Relaxed surfaces of CuAlHg2Se4 (I-42m)

Miller indices refer to the conventional cell with roughly a = 5.8 Å, c = 11.8 Å. A slab's termination, or an adsorbate's site, needn't be the most stable one. Unless it was free, the lattice is the bulk crystal's, which may come from another functional.

A (102) slab (8 Al, 8 Cu, 16 Hg and 32 Se atoms), relaxed in r2SCAN+rVV10 with the first 20 atoms held:
64
Lattice="5.7955 0 0 0 16.5915 0 0 0 28.9467" pbc="T T F"
Se 4.351 2.323 11.504
Se 4.342 10.613 11.51
Se 1.445 4.152 13.29
Se 1.453 12.442 13.296
Cu 2.898 2.223 13.437
Hg 2.898 6.371 13.437
Al 2.898 10.518 13.437
Hg 2.898 14.666 13.437
Se 1.445 0.293 13.583
Se 1.453 8.595 13.577
Se 4.351 2.122 15.369
Se 4.342 10.424 15.363
Al 0 0.198 15.51
Hg 0 4.346 15.51
Cu 0 8.494 15.51
Hg 0 12.642 15.51
Se 4.342 6.564 15.657
Se 4.351 14.866 15.651
Se 1.445 0.104 17.437
Se 1.453 8.394 17.443
Se 4.363 1.937 6.8
Se 4.446 10.179 7.04
Se 4.219 6.373 7.074
Se 4.053 14.684 7.191
Cu 5.302 0.024 7.742
Hg 5.442 4.077 7.654
Hg 5.348 12.559 7.771
Al 5.406 8.194 7.852
Hg 3.153 2.05 9.092
Se 1.434 16.544 9.143
Cu 3.051 6.186 9.168
Se 1.514 8.133 9.219
Hg 2.891 10.435 9.22
Al 2.875 14.631 9.253
Se 1.536 4.284 9.451
Se 1.489 12.644 9.508
Se 4.367 6.136 11.21
Se 4.323 14.498 11.199
Al 0.047 4.216 11.343
Hg 0.015 0.119 11.36
Hg 5.757 8.372 11.428
Cu 5.761 12.562 11.387
Hg 2.859 2.344 17.519
Al 2.945 6.501 17.603
Hg 2.913 10.598 17.587
Cu 2.863 14.746 17.56
Se 1.469 4.581 17.737
Se 1.425 12.81 17.748
Se 4.387 14.664 19.439
Se 4.434 6.433 19.495
Hg 5.788 0.281 19.727
Se 4.412 2.583 19.727
Al 5.772 12.677 19.694
Cu 0.153 4.53 19.778
Se 4.332 10.764 19.804
Hg 0.255 8.667 19.855
Al 2.508 2.523 21.095
Cu 2.404 10.693 21.204
Hg 2.451 14.749 21.176
Hg 2.544 6.64 21.293
Se 1.155 12.624 21.756
Se 1.548 0.538 21.906
Se 1.321 4.344 21.873
Se 1.466 8.779 22.147
